Relaxed point defects in Nb12WO33 (C2)

Each is one defect in a periodic cell, named by the atoms that it adds and removes. Nearby atoms may have rearranged, and its site needn't be the most stable one. Unless it was free, the lattice is the bulk crystal's, which may come from another functional.

F in place of one O atom (FNb72O197W6, charge +1), loosely relaxed in r2SCAN:
276
Lattice="11.2161 -9.555 0.0148 1.3762 -1.911 14.8926 -11.2161 -13.377 -0.0148" pbc="T T T"
W -0.007 -21.975 -0.001
W -0.009 -18.165 0.001
W -0.001 -14.332 0
W -0.046 -6.685 0.005
W 0.003 -2.871 0.002
O -3.414 -17.222 0.124
O -3.419 -13.397 0.123
O 7.801 -11.481 0.136
O -3.415 -9.57 0.119
O 7.789 -7.663 0.126
O -3.421 -5.749 0.12
O 1.462 -19.132 0.274
O 1.466 -15.304 0.276
O -9.755 -13.392 0.255
O 1.48 -11.456 0.279
O 1.45 -7.677 0.293
O 1.465 -3.856 0.276
Nb -3.414 -19.138 0.673
Nb -3.408 -15.318 0.665
Nb 7.805 -13.41 0.677
Nb -3.413 -11.497 0.66
Nb 7.803 -9.591 0.679
Nb -3.449 -7.675 0.663
O -5.203 -15.306 1.198
O 6.013 -13.378 1.213
O -5.203 -11.471 1.199
O 6.017 -9.558 1.233
O -5.225 -7.649 1.202
O 6.013 -5.747 1.234
O -0.287 -17.174 1.449
O -0.273 -13.335 1.445
O -0.292 -9.509 1.433
O -0.322 -5.695 1.44
O -0.276 -1.878 1.448
O -0.282 -20.99 1.451
O 4.018 -15.302 1.527
O -7.191 -13.395 1.509
O 4.021 -11.479 1.524
O -7.199 -9.571 1.511
O 4.026 -7.664 1.533
O 4.015 -3.843 1.528
Nb -6.994 -15.309 2.03
Nb 4.22 -13.4 2.046
Nb -6.998 -11.487 2.029
Nb 4.19 -17.22 2.054
Nb 4.229 -9.583 2.06
Nb 4.22 -5.754 2.056
O -2.597 -19.108 2.31
O -2.596 -15.271 2.306
O -2.592 -11.451 2.299
O 8.622 -9.541 2.318
O -2.602 -7.627 2.291
O -2.596 -3.809 2.303
O 2.273 -9.53 2.542
O 2.262 -5.74 2.537
O 2.261 -17.188 2.563
O -8.936 -15.279 2.554
O 2.28 -13.358 2.567
O -8.938 -11.459 2.555
O 0.083 -22.897 3.414
Nb 0.646 -20.974 3.428
O 0.078 -19.076 3.413
Nb 0.631 -17.151 3.432
O 0.082 -15.248 3.406
Nb 0.647 -13.326 3.424
O 0.089 -11.423 3.397
Nb 0.644 -9.504 3.405
O 0.083 -7.605 3.386
Nb 0.649 -5.685 3.435
O 0.088 -3.787 3.402
Nb 0.649 -1.863 3.425
O 4.794 -17.228 3.747
O -6.405 -15.324 3.728
O 4.81 -13.405 3.744
O -6.407 -11.499 3.727
O 4.798 -9.599 3.761
O 4.787 -5.763 3.76
O -1.538 -20.994 4.021
O -1.541 -17.167 4.017
O -1.533 -13.341 4.013
O 9.681 -11.436 4.029
O -1.532 -9.521 4.001
O -1.528 -5.703 4.01
Nb -2.028 -7.609 4.247
Nb -2.023 -19.077 4.272
Nb -2.023 -15.248 4.266
Nb -2.024 -11.428 4.258
Nb 9.188 -9.522 4.269
Nb -2.021 -3.788 4.261
O -3.764 -19.102 4.834
O -3.761 -15.272 4.835
O 7.458 -13.367 4.845
O -3.76 -11.455 4.829
O 7.451 -9.545 4.842
O -3.762 -7.635 4.822
O 1.206 -20.992 5.184
O 1.203 -17.169 5.183
O 1.209 -13.339 5.179
O 1.217 -9.515 5.161
O 1.225 -5.706 5.175
O 1.206 -1.886 5.182
O -5.646 -13.427 5.443
O -5.642 -9.605 5.442
O -5.642 -17.251 5.45
O 5.577 -15.336 5.461
O 5.577 -11.511 5.471
O 5.571 -7.695 5.459
Nb 5.616 -17.328 5.668
Nb -5.6 -15.417 5.656
Nb 5.62 -13.505 5.67
Nb -5.601 -11.595 5.653
Nb 5.626 -9.681 5.69
Nb 5.619 -5.862 5.681
O -1.208 -19.089 6.01
O -1.201 -15.261 6.004
O -1.203 -11.435 5.998
O 9.983 -9.534 6.03
O -1.206 -7.621 5.989
O -1.203 -3.802 6.003
O 3.73 -17.203 6.337
O -7.488 -15.286 6.321
O 3.732 -13.379 6.337
O -7.487 -11.468 6.322
O 3.731 -9.552 6.34
O 3.732 -5.732 6.352
Nb 2.036 -21.003 7.038
Nb 2.037 -17.182 7.037
Nb -9.181 -15.268 7.022
Nb 2.039 -13.357 7.034
Nb 2.026 -9.531 7.005
O 1.507 -15.265 7.147
O -9.721 -13.357 7.134
O 1.505 -11.439 7.139
O 1.5 -7.622 7.139
Nb 2.039 -5.711 7.051
O 1.502 -19.091 7.151
O 1.504 -3.802 7.152
O -4.916 -15.331 7.437
O -4.915 -11.507 7.434
O -4.918 -7.684 7.434
O 6.3 -13.411 7.453
O 6.306 -9.597 7.475
O 6.3 -5.793 7.462
O -0.127 -21.002 7.745
O -0.122 -17.177 7.745
O -0.119 -13.351 7.739
O -0.124 -9.531 7.727
O -0.125 -5.713 7.739
Nb -0.649 -15.265 7.85
Nb -0.653 -11.443 7.844
O 11.089 -11.444 7.76
Nb -0.664 -7.622 7.833
Nb -0.655 -19.09 7.858
Nb 10.549 -9.535 7.855
Nb -0.66 -3.801 7.851
O -2.345 -11.467 8.55
O -2.352 -7.637 8.542
O -2.346 -19.111 8.562
O -2.343 -15.281 8.552
O 8.866 -13.372 8.569
O 8.887 -9.556 8.637
O 2.586 -21.004 8.888
O 2.579 -17.175 8.887
O -8.631 -15.268 8.872
O 2.576 -13.34 8.888
O 2.578 -9.525 8.875
O 2.579 -5.73 8.896
Nb -4.231 -19.239 9.23
Nb -4.224 -15.416 9.215
Nb 6.977 -13.501 9.235
Nb -4.228 -11.593 9.213
Nb -4.238 -7.769 9.217
Nb 6.981 -9.68 9.262
O -4.182 -17.251 9.426
O 7.028 -15.333 9.44
O -4.201 -13.426 9.428
O -4.183 -9.601 9.422
O 7.042 -11.512 9.467
O 7.054 -7.694 9.476
O 0.212 -22.906 9.695
O 0.173 -19.091 9.714
O 0.172 -15.256 9.71
O 0.174 -11.423 9.706
O 0.164 -7.634 9.7
O 0.17 -3.802 9.712
O -6.069 -15.3 10.04
O -6.068 -11.44 10.039
O 5.137 -17.187 10.052
O 5.135 -13.368 10.054
O 5.128 -9.545 10.052
O 5.139 -5.737 10.06
Nb 3.415 -20.972 10.622
Nb 3.401 -17.16 10.623
Nb -7.802 -15.278 10.607
Nb 3.398 -13.343 10.624
Nb 3.381 -9.527 10.591
Nb 3.404 -5.714 10.635
O 2.915 -19.077 10.874
O 2.906 -15.257 10.874
O -8.298 -13.353 10.857
O 2.912 -11.435 10.892
O 2.906 -7.624 10.901
O 2.917 -3.808 10.876
O -3.433 -15.307 11.15
O -3.432 -11.491 11.146
O -3.433 -7.667 11.146
O -3.435 -19.118 11.16
O 7.783 -13.412 11.168
O 7.684 -9.59 11.251
Nb 0.813 -22.89 11.418
Nb 0.718 -7.605 11.449
O 1.31 -20.987 11.478
Nb 0.73 -19.064 11.47
O 1.283 -17.167 11.486
Nb 0.724 -15.241 11.468
O 1.288 -13.339 11.49
Nb 0.724 -11.422 11.463
O 1.305 -9.522 11.501
O 1.281 -5.706 11.487
Nb 0.728 -3.785 11.466
O 1.311 -1.887 11.477
O -0.904 -19.143 12.329
O -0.906 -15.283 12.328
O 10.31 -13.336 12.343
O -0.906 -11.455 12.325
O 10.328 -9.562 12.276
O -0.906 -7.645 12.323
O 3.971 -21.024 12.585
O 3.968 -17.199 12.586
O -7.245 -15.283 12.571
O 3.972 -13.382 12.588
O 4.04 -9.551 12.596
O 3.969 -5.734 12.597
Nb -2.848 -15.304 12.849
Nb -2.85 -11.484 12.846
Nb 8.516 -9.573 12.843
Nb -2.851 -7.661 12.846
Nb -2.843 -19.125 12.856
Nb 8.371 -13.398 12.864
O 1.634 -22.898 13.44
O -2.686 -21.05 13.382
O 1.649 -19.088 13.446
O -2.646 -17.217 13.37
O 1.656 -15.255 13.444
O 8.572 -15.299 13.382
O -2.653 -13.391 13.37
O 8.528 -11.469 13.401
O -2.661 -9.568 13.371
O 1.654 -3.794 13.445
O 1.649 -11.421 13.454
O 1.632 -7.612 13.465
O -4.638 -19.124 13.692
O 6.574 -17.201 13.694
O -4.641 -15.304 13.682
O 6.579 -13.387 13.702
O -4.641 -11.474 13.681
F 6.595 -9.559 13.796
Nb 4.779 -17.241 14.228
Nb -6.435 -15.32 14.215
Nb 4.787 -13.428 14.227
Nb -6.434 -11.502 14.215
Nb 4.788 -5.76 14.236
Nb 4.616 -9.594 14.305
O -0.104 -21.048 14.616
O -0.094 -17.215 14.618
O -0.098 -13.399 14.608
O 11.111 -11.474 14.628
O -0.125 -9.55 14.589
O -0.094 -5.744 14.616
O 4.784 -19.132 14.773
O -6.434 -17.222 14.76
O 4.785 -15.311 14.773
O -6.429 -13.399 14.759
O 4.828 -11.472 14.753
O 4.817 -7.684 14.761
W 1.368 -12.427 14.889

F in place of one O atom (FNb36O98W3, charge +1), relaxed in HSE06:
138
Lattice="0 11.466 0 -11.2161 5.733 -0.0148 1.3762 5.733 14.8926" pbc="T T T"
W -0.049 0.966 0.004
W -0.014 8.592 -0.001
O -3.45 1.908 0.124
O -3.468 5.728 0.108
O -3.446 9.549 0.121
O -9.759 5.717 0.218
O -9.749 9.54 0.188
O -9.732 13.395 0.201
Nb -3.447 3.801 0.675
Nb -3.448 7.628 0.673
Nb -3.475 11.446 0.67
O -5.218 3.825 1.225
O -5.222 7.651 1.222
O -5.238 11.467 1.208
O -0.267 1.941 1.449
O -0.219 5.763 1.447
O -0.237 9.584 1.445
O -7.203 5.726 1.524
O -7.217 9.546 1.524
O -7.21 13.372 1.524
Nb -7.012 7.635 2.051
Nb -7.031 11.452 2.054
Nb -7.009 15.271 2.053
O -2.638 3.835 2.309
O -2.642 7.651 2.307
O -2.653 11.478 2.301
O -8.956 7.642 2.575
O -8.95 11.478 2.597
O -8.946 15.312 2.583
O 0.076 3.852 3.436
O 0.076 7.677 3.434
Nb -10.588 11.509 3.43
O 0.072 11.499 3.431
Nb -10.573 15.332 3.441
Nb -10.572 7.686 3.453
O -6.411 7.626 3.73
O -6.402 11.439 3.726
O -6.405 15.26 3.731
O -1.551 5.76 4.013
O -1.55 9.584 4.011
O -1.549 13.402 4.017
Nb -2.044 11.496 4.243
Nb -2.038 3.851 4.262
Nb -2.04 7.676 4.259
O -3.763 7.656 4.839
O -3.762 11.473 4.841
O -3.761 15.292 4.842
O -9.997 7.671 5.178
O -10.014 11.492 5.172
O -10.002 15.318 5.174
O -5.643 5.69 5.467
O -5.648 9.515 5.469
O -5.649 13.332 5.466
Nb -5.601 7.502 5.67
Nb -5.596 11.325 5.674
Nb -5.6 15.144 5.672
O -1.229 3.845 6.005
O -1.229 7.668 6
O -1.243 11.489 6.003
O -7.492 7.641 6.329
O -7.496 11.466 6.317
O -7.492 15.291 6.327
Nb -9.182 11.484 7.004
Nb -9.17 15.307 7.038
Nb -9.167 19.127 7.049
O -9.702 9.576 7.142
O -9.704 13.398 7.138
O -9.706 17.22 7.145
O -4.915 7.609 7.442
O -4.914 15.233 7.444
O -4.92 11.422 7.458
O -0.124 5.754 7.728
O -0.127 9.577 7.732
O -0.125 13.397 7.733
Nb -0.655 3.842 7.828
Nb -0.658 7.663 7.822
Nb -0.667 11.486 7.81
O -2.332 7.643 8.551
O -2.322 11.469 8.587
O -2.33 15.294 8.556
O -8.596 11.493 8.857
O -8.599 15.306 8.87
O -8.596 19.139 8.875
Nb -4.217 7.506 9.21
Nb -4.222 11.33 9.227
Nb -4.215 15.147 9.212
O -4.157 9.519 9.429
O -4.154 13.337 9.434
O -4.187 17.161 9.411
O 0.177 7.666 9.691
O 0.204 11.494 9.685
O 0.18 15.321 9.697
O -6.062 7.672 10.035
O -6.071 11.477 10.047
O -6.065 15.281 10.032
Nb -7.811 11.497 10.57
Nb -7.786 15.303 10.605
Nb -7.782 19.158 10.612
O -8.28 9.589 10.872
O -8.282 13.398 10.876
O -8.283 17.227 10.852
O -3.442 7.62 11.161
O -3.495 11.447 11.222
O -3.447 15.284 11.163
Nb 0.729 7.686 11.423
O -9.912 11.5 11.447
Nb 0.813 11.509 11.386
O -9.901 15.314 11.43
Nb 0.731 15.332 11.434
O -9.901 19.146 11.431
O -0.881 11.472 12.23
O -0.904 7.682 12.272
O -0.907 15.28 12.273
O -7.16 11.469 12.586
O -7.196 15.306 12.565
O -7.198 19.107 12.568
Nb -2.832 7.64 12.838
Nb -2.679 11.462 12.81
Nb -2.832 15.285 12.838
O -2.675 9.567 13.364
O -9.639 13.406 13.439
O -2.673 13.361 13.36
O -9.626 17.229 13.412
O -2.646 17.198 13.355
O -9.631 21.053 13.431
F -4.621 11.472 13.73
O -4.628 15.289 13.674
O -4.628 19.109 13.67
Nb -6.401 15.271 14.205
Nb -6.4 19.075 14.207
Nb -6.58 11.439 14.281
O -0.135 17.215 14.65
O -0.116 9.572 14.664
O -6.381 13.347 14.733
O -0.117 13.363 14.666
O -6.372 21.03 14.731
O -6.408 17.187 14.752
W 1.373 10.515 14.882

F in place of one O atom (FNb36O98W3, atomic moments summing to 0.9 μB), loosely relaxed in HSE06:
138
Lattice="0 11.466 0 -11.2161 5.733 -0.0148 1.3762 5.733 14.8926" pbc="T T T"
W -0.05 0.959 0.003
W -0.014 8.589 -0.001
O -3.448 1.908 0.122
O -3.467 5.728 0.106
O -3.445 9.548 0.12
O -9.757 5.715 0.218
O -9.748 9.537 0.191
O -9.731 13.395 0.205
Nb -3.45 3.801 0.677
Nb -3.452 7.629 0.675
Nb -3.479 11.447 0.671
O -5.224 3.823 1.225
O -5.227 7.648 1.223
O -5.243 11.464 1.207
O -0.273 1.938 1.444
O -0.222 5.763 1.441
O -0.242 9.586 1.44
O -7.204 5.726 1.528
O -7.217 9.546 1.525
O -7.21 13.372 1.525
Nb -7.022 7.637 2.053
Nb -7.039 11.454 2.056
Nb -7.017 15.273 2.056
O -2.644 3.836 2.303
O -2.646 7.649 2.301
O -2.657 11.478 2.296
O -8.962 7.64 2.57
O -8.954 11.474 2.596
O -8.951 15.306 2.58
O 0.071 3.85 3.43
O 0.07 7.676 3.429
Nb -10.598 11.507 3.43
O 0.067 11.498 3.429
Nb -10.583 15.329 3.441
Nb -10.583 7.684 3.453
O -6.419 7.628 3.732
O -6.405 11.442 3.725
O -6.41 15.263 3.732
O -1.557 5.759 4.003
O -1.556 9.583 4.001
O -1.554 13.402 4.006
Nb -2.036 3.849 4.272
Nb -2.038 7.673 4.266
Nb -2.043 11.493 4.25
O -3.77 7.656 4.836
O -3.769 11.474 4.837
O -3.767 15.291 4.841
O -9.998 7.672 5.172
O -10.018 11.494 5.168
O -10.004 15.32 5.169
O -5.642 5.692 5.466
O -5.648 9.517 5.468
O -5.65 13.334 5.466
Nb -5.606 7.506 5.672
Nb -5.598 11.328 5.679
Nb -5.605 15.148 5.674
O -1.232 3.846 6.005
O -1.233 7.666 6
O -1.25 11.489 6.004
O -7.492 7.641 6.329
O -7.495 11.468 6.316
O -7.492 15.292 6.326
Nb -9.189 11.486 7
Nb -9.179 15.309 7.036
Nb -9.176 19.129 7.046
O -9.702 9.575 7.149
O -9.705 13.399 7.144
O -9.708 17.22 7.152
O -4.915 7.612 7.442
O -4.913 15.235 7.444
O -4.915 11.422 7.457
O -0.123 5.755 7.721
O -0.129 9.577 7.723
O -0.127 13.399 7.724
Nb -0.647 3.842 7.831
Nb -0.65 7.662 7.823
Nb -0.66 11.485 7.811
O -2.331 7.642 8.554
O -2.32 11.47 8.596
O -2.329 15.298 8.56
O -8.599 11.495 8.858
O -8.599 15.308 8.872
O -8.596 19.14 8.876
Nb -4.213 7.51 9.208
Nb -4.218 11.332 9.229
Nb -4.21 15.151 9.211
O -4.151 9.521 9.432
O -4.148 13.339 9.434
O -4.187 17.162 9.413
O 0.18 7.665 9.693
O 0.212 11.494 9.686
O 0.184 15.322 9.7
O -6.057 7.675 10.034
O -6.067 11.477 10.04
O -6.06 15.278 10.031
Nb -7.814 11.496 10.56
Nb -7.788 15.302 10.596
Nb -7.784 19.157 10.603
O -8.276 9.59 10.881
O -8.279 13.397 10.884
O -8.275 17.226 10.864
O -3.441 7.62 11.163
O -3.498 11.448 11.229
O -3.445 15.285 11.165
Nb 0.739 7.683 11.421
Nb 0.824 11.506 11.382
O -9.896 15.313 11.436
Nb 0.742 15.329 11.433
O -9.896 19.146 11.438
O -9.906 11.499 11.454
O -0.877 11.471 12.226
O -0.9 7.681 12.272
O -0.902 15.28 12.273
O -7.148 11.469 12.589
O -7.189 15.303 12.57
O -7.191 19.109 12.573
Nb -2.823 7.64 12.837
Nb -2.669 11.462 12.811
Nb -2.823 15.286 12.837
O -2.673 9.566 13.362
O -9.638 13.406 13.444
O -2.669 13.361 13.357
O -9.622 17.229 13.416
O -2.642 17.197 13.354
O -9.626 21.054 13.436
F -4.614 11.472 13.741
O -4.62 15.288 13.677
O -4.62 19.107 13.673
Nb -6.397 15.274 14.203
Nb -6.397 19.077 14.206
Nb -6.574 11.442 14.28
O -0.137 17.21 14.645
O -0.118 9.57 14.66
O -6.384 13.348 14.734
O -0.119 13.363 14.662
O -6.373 21.03 14.732
O -6.412 17.188 14.754
W 1.373 10.51 14.881

One Nb vacancy (Nb35O99W3, net moment 1 μB), relaxed in r2SCAN:
137
Lattice="0 -11.466 0 11.2161 5.733 0.0148 -9.8399 -11.466 14.8778" pbc="T T T"
W 11.208 -1.027 0.022
O 7.793 0 0.14
O 7.808 3.785 0.137
O 1.509 -7.685 0.194
O 1.522 -3.805 0.248
O 7.737 -3.845 0.178
O 1.541 0.034 0.259
Nb 8.003 1.863 0.623
Nb 7.8 -5.776 0.696
Nb 7.734 -1.955 0.692
O 5.989 -5.798 1.211
O 5.979 -1.864 1.227
O -0.257 -9.494 1.324
O 6.136 1.929 1.251
O -0.194 -1.88 1.444
O -0.204 -5.749 1.451
O 4.051 -3.827 1.549
O 3.968 -7.682 1.588
O 3.991 0.038 1.605
Nb 4.471 -9.555 1.919
Nb 4.234 -5.766 2.073
Nb 4.153 -1.887 2.107
O 8.551 -5.772 2.34
O 8.548 -1.882 2.33
O 8.642 1.871 2.298
O 2.304 -5.704 2.625
O 2.28 -1.887 2.64
O 1.755 -9.187 3.191
O 0.016 -7.563 3.399
Nb 0.659 -5.619 3.446
O 0.081 -3.794 3.428
O -0.031 -11.539 3.514
Nb 0.595 -1.838 3.482
O 4.724 -9.555 3.702
O 4.857 -5.751 3.739
O 4.838 -1.94 3.745
O -1.575 -13.444 4.047
O 1.073 -8.666 4.041
O -1.534 -5.696 4.01
O -1.889 -9.507 4.119
Nb -1.881 -11.362 4.219
Nb -2.083 -7.588 4.244
Nb -2.093 -3.795 4.32
O 7.371 -9.566 4.852
O 7.501 -5.936 4.863
O 7.432 -1.717 4.901
O 1.208 -5.732 5.188
O 1.188 -1.931 5.22
O 5.65 -3.858 5.494
O 5.423 -0.028 5.532
O 5.426 -7.683 5.564
Nb 5.791 -5.886 5.608
Nb 5.476 -9.68 5.652
Nb 5.631 -2.048 5.701
O -1.247 -11.445 6.035
O -1.205 -7.642 5.987
O -1.254 -3.854 6.037
O 3.531 -9.581 6.213
O 3.743 -5.672 6.341
O 3.713 -1.985 6.343
Nb 2.036 -13.39 7.02
Nb 2.1 -5.727 6.993
O 1.51 -11.449 7.103
O 1.526 -7.667 7.096
O 1.518 -3.827 7.18
Nb 2.063 -9.558 7.314
O -4.888 -11.498 7.441
O 6.159 -9.606 7.466
O -4.921 -7.678 7.455
O -0.143 -13.377 7.749
O -0.065 -9.555 7.67
Nb -0.661 -11.484 7.838
Nb -0.659 -7.627 7.786
O -0.154 -5.741 7.761
Nb -0.672 -3.837 7.861
O -2.362 -15.298 8.548
O -2.322 -7.678 8.543
O -2.312 -11.468 8.599
O 2.602 -13.318 8.879
O 2.611 -5.782 8.878
O 2.74 -9.559 8.954
Nb -4.268 -15.421 9.166
Nb -4.239 -11.605 9.198
Nb -4.208 -7.781 9.224
O -4.174 -17.232 9.374
O -4.176 -13.423 9.376
O -4.176 -9.593 9.4
O 0.164 -15.281 9.704
O 0.227 -11.403 9.684
O 0.207 -7.697 9.676
O -6.081 -11.474 10.02
O -6.076 -7.647 10.018
O -6.044 -15.294 10.141
Nb 3.413 -13.356 10.586
Nb 3.401 -5.727 10.58
O 2.932 -3.81 10.839
O 2.967 -11.444 10.911
Nb 3.5 -9.546 10.857
O 2.954 -7.651 10.892
O -3.448 -15.319 11.168
O -3.491 -11.503 11.18
O -3.456 -7.659 11.171
Nb 0.76 -15.259 11.437
O 1.295 -13.357 11.426
Nb 0.714 -11.436 11.443
Nb 0.729 -7.626 11.408
O 1.295 -5.726 11.415
O 1.321 -9.544 11.5
O -0.922 -11.471 12.242
O -0.889 -15.282 12.271
O -0.893 -7.64 12.261
O -7.173 -19.13 12.558
O -7.185 -11.463 12.566
O -7.185 -15.273 12.675
Nb -2.78 -15.31 12.806
Nb -2.838 -7.662 12.848
Nb -2.887 -11.484 12.852
O -2.644 -17.213 13.348
O -2.615 -9.568 13.338
O 1.585 -15.28 13.398
O -2.661 -13.395 13.362
O 1.662 -7.58 13.431
O 1.591 -11.498 13.453
O -4.612 -19.129 13.698
O -4.604 -15.298 13.688
O -4.628 -11.441 13.717
Nb -6.415 -19.136 14.196
Nb -6.453 -11.493 14.213
Nb -6.297 -15.315 14.327
O -0.028 -9.567 14.617
O -0.143 -17.224 14.688
O -0.156 -13.373 14.66
O -6.351 -21.025 14.796
O -6.375 -17.221 14.774
O -6.372 -13.372 14.785
W 1.367 -16.263 14.879
W -9.768 -14.302 14.862
